Relaxed surfaces of BeCa7Mn16As16 (Pm)

Miller indices refer to the conventional cell with roughly a = 7.4 Å, b = 16.8 Å, c = 6.9 Å, beta = 90.5°. A slab's termination, or an adsorbate's site, needn't be the most stable one. Unless it was free, the lattice is the bulk crystal's, which may come from another functional.

A (110) slab (32 As, 2 Be, 14 Ca and 32 Mn atoms), relaxed in r2SCAN with the first 30 atoms held:
80
Lattice="6.9285 0 0 -0.0648 18.318 0 0 0 27.9703" pbc="T T F"
Ca 6.813 2.533 11.582
As 4.944 4.901 11.71
Mn 2.415 4.928 11.77
Mn 4.179 7.295 12.035
As 1.677 7.351 12.022
Ca 6.833 9.715 12.336
Mn 2.515 12.142 12.614
As 5.03 12.133 12.629
As 1.674 14.575 12.883
Mn 4.189 14.576 12.886
Ca 6.803 16.998 13.165
Mn 2.546 1.085 13.447
As 5.056 1.087 13.464
As 1.677 3.472 13.723
Mn 4.179 3.519 13.69
Mn 2.458 8.255 14.247
As 5.037 8.18 14.334
As 1.677 10.697 14.578
Mn 4.193 10.679 14.614
Ca 6.803 13.14 14.856
Mn 2.484 15.559 15.128
As 5.002 15.561 15.132
Be 6.253 6.472 15.292
As 1.631 17.974 15.417
Mn 4.145 17.974 15.426
Ca 6.833 2.101 15.674
Mn 2.458 4.496 15.896
As 5.037 4.611 15.899
As 1.403 6.861 16.179
Mn 3.931 6.924 16.322
As 5.036 5.197 7.58
Mn 2.517 5.468 7.689
As 1.738 7.842 7.796
Mn 4.167 7.507 8.133
Ca 6.837 10.19 8.258
As 5.029 12.57 8.35
Be 6.241 3.541 8.542
Mn 2.569 12.773 8.615
As 1.719 15.129 8.638
Mn 4.179 14.865 8.848
As 5.158 1.61 9.129
Ca -0.052 17.43 9.086
As 1.44 3.862 9.343
Mn 2.707 1.702 9.517
Mn 4.038 3.999 9.563
Ca 6.833 6.413 9.826
Mn 2.521 8.761 10.059
As 5.061 8.798 10.091
As 1.677 11.173 10.346
Mn 4.216 11.216 10.348
Ca 6.829 13.599 10.582
Mn 2.522 15.992 10.891
As 5.06 16.058 10.895
As 1.77 0.105 11.174
Mn 4.318 0.16 11.187
Ca 6.798 9.347 16.662
Mn 2.428 11.718 16.845
As 4.976 11.734 16.814
As 1.607 14.126 17.095
Mn 4.146 14.146 17.121
Ca 6.773 16.549 17.452
As 5.065 0.682 17.627
Mn 2.531 0.64 17.658
As 1.689 3.04 17.871
Mn 4.234 3.119 17.934
Ca 6.802 5.472 18.438
As 4.912 7.846 18.482
Mn 3.959 10.112 18.459
Mn 2.321 7.88 18.69
As 1.574 10.368 18.822
Ca 6.738 12.7 18.934
Mn 2.503 15.297 19.148
As 4.958 15.039 19.354
Mn 4.11 17.396 19.367
As 1.657 17.593 19.646
Ca 6.852 1.651 19.739
Mn 2.578 4.144 19.971
As 5.025 3.882 20.205
Mn 4.136 6.263 20.285
As 1.695 6.357 20.556

A (021) slab (32 As, 2 Be, 14 Ca and 32 Mn atoms, net moment 0.4 μB), relaxed in r2SCAN with the first 31 atoms held:
80
Lattice="7.3565 0 0 0.1221 21.7586 0 0 0 25.8066" pbc="T T F"
Ca 7.303 2.036 10.93
As 6.103 10.158 10.942
As 6.183 21.043 10.971
Mn 2.495 17.76 11.541
Mn 2.434 6.988 11.629
Mn 1.14 9.697 11.602
Mn 1.267 20.488 11.604
As 2.359 11.945 12.104
As 4.879 6.41 12.215
Ca 3.781 14.578 12.241
As 4.94 17.294 12.219
As 2.375 0.893 12.314
Ca 3.622 3.656 12.276
Mn 6.07 8.608 12.907
Mn 4.893 11.328 12.852
Mn 6.169 19.445 12.912
Mn 4.819 0.363 12.955
As 1.255 18.876 13.534
As 6.061 2.515 13.64
Ca 7.294 5.296 13.628
As 6.103 13.424 13.64
Ca 7.355 16.117 13.58
As 1.168 8.135 13.657
Mn 2.493 10.334 14.055
Mn 1.14 12.863 14.217
Mn 1.144 1.998 14.304
Mn 2.478 21.05 14.253
As 4.804 9.718 14.801
Ca 3.72 6.901 14.886
Ca 3.683 17.754 14.935
As 4.923 20.518 14.896
Mn 6.875 3.888 8.071
As 1.073 1.771 8.15
As 6.252 6.643 8.156
As 6.219 17.994 8.254
Ca 0.2 20.658 8.387
Ca 0.185 9.724 8.454
As 1.116 12.505 8.474
Mn 4.014 16.741 8.547
Mn 2.212 14.657 8.619
Mn 2.462 3.632 9.03
Mn 1.119 17.255 9.061
Mn 1.112 6.526 9.172
As 4.609 14.396 9.221
Ca 3.723 11.502 9.537
As 2.573 19.324 9.524
Ca 3.519 0.512 9.597
As 4.869 3.136 9.55
As 2.519 8.563 9.664
Mn 4.991 7.923 10.139
Mn 6.132 16.191 10.146
Mn 6.04 5.299 10.309
Mn 5.016 18.921 10.297
Be 1.276 13.214 10.532
As 1.131 15.551 10.905
As 1.2 4.81 10.963
As 2.427 15.005 14.928
As 2.285 4.118 15.202
Mn 5.992 0.855 15.569
Mn 5.996 11.88 15.644
Mn 4.955 14.506 15.551
Mn 4.713 3.517 15.727
Be 1.382 8.891 15.87
As 1.123 11.202 16.102
Ca 0.118 19.252 16.249
As 1.074 0.323 16.271
As 6.111 16.655 16.346
Mn 7.2 3.336 16.424
As 6.027 5.524 16.352
Mn 2.544 13.234 16.635
Mn 1.038 5.938 16.744
Mn 2.639 2.195 16.782
Mn 1.162 16.164 16.852
As 2.336 7.797 17.45
Ca 3.642 10.273 17.452
Ca 3.613 20.835 17.49
As 4.924 1.811 17.6
As 4.748 13.156 17.69
As 2.568 18.01 17.727
Mn 4.097 15.885 17.787

A (100) slab (32 As, 2 Be, 14 Ca and 32 Mn atoms, net moment 4.1 μB), relaxed in r2SCAN with the first 28 atoms held:
80
Lattice="6.9285 0 0 0 16.776 0 0 0 28.5233" pbc="T T F"
Mn 2.415 0 12.426
As 4.944 0 12.36
Mn 2.546 4.193 12.418
As 5.056 4.197 12.435
Mn 2.549 8.388 12.414
As 5.067 8.388 12.419
Mn 2.546 12.583 12.418
As 5.056 12.579 12.435
As 1.677 2.118 13.63
Mn 4.179 2.061 13.619
As 1.695 6.292 13.648
As 1.695 10.484 13.648
As 1.677 14.658 13.63
Mn 4.179 14.715 13.619
Mn 4.21 6.296 13.657
Mn 4.21 10.48 13.657
Ca 6.833 4.157 14.866
Ca 6.829 8.388 14.875
Ca 6.833 12.619 14.866
Mn 2.458 2.053 16.03
Mn 2.458 14.723 16.03
As 5.037 1.949 16.08
Mn 2.515 6.268 16.096
As 5.03 6.254 16.106
Mn 2.515 10.508 16.096
As 5.03 10.522 16.106
As 5.037 14.827 16.08
Be 6.253 0 16.271
Ca 6.853 8.388 7.744
Ca 6.814 4.283 7.777
Ca 6.814 12.493 7.777
As 5.188 2.018 8.637
As 5.188 14.758 8.637
As 5.053 6.296 8.705
As 5.053 10.48 8.705
Mn 2.576 6.282 8.871
Mn 2.576 10.494 8.871
Be 6.293 0 9.037
Mn 2.765 2.046 9.142
Mn 2.765 14.73 9.142
As 1.528 0 9.836
Mn 4.207 0 10
As 1.748 4.166 9.96
Mn 4.327 4.161 9.957
As 1.723 8.388 9.983
Mn 4.266 8.388 9.967
As 1.748 12.61 9.96
Mn 4.327 12.615 9.957
Ca 6.82 6.284 11.25
Ca 6.82 10.492 11.25
Ca 6.775 2.065 11.3
Ca 6.775 14.711 11.3
As 1.423 0 17.207
Mn 4.199 4.124 17.348
As 1.689 4.158 17.29
As 1.686 8.388 17.283
Mn 4.197 8.388 17.324
As 1.689 12.618 17.29
Mn 4.199 12.652 17.348
Mn 3.943 0 17.434
Ca 6.82 6.284 18.564
Ca 6.82 10.492 18.564
Ca 6.791 2.139 18.654
Ca 6.791 14.637 18.654
As 4.962 0 19.729
As 5.032 4.193 19.748
Mn 2.487 8.388 19.729
As 5.063 8.388 19.715
As 5.032 12.583 19.748
Mn 2.365 0 19.816
Mn 2.462 4.195 19.762
Mn 2.462 12.581 19.762
Mn 4.092 2.105 20.693
Mn 4.147 6.304 20.666
Mn 4.147 10.472 20.666
Mn 4.092 14.671 20.693
As 1.719 6.304 20.782
As 1.719 10.472 20.782
As 1.675 2.128 20.863
As 1.675 14.648 20.863
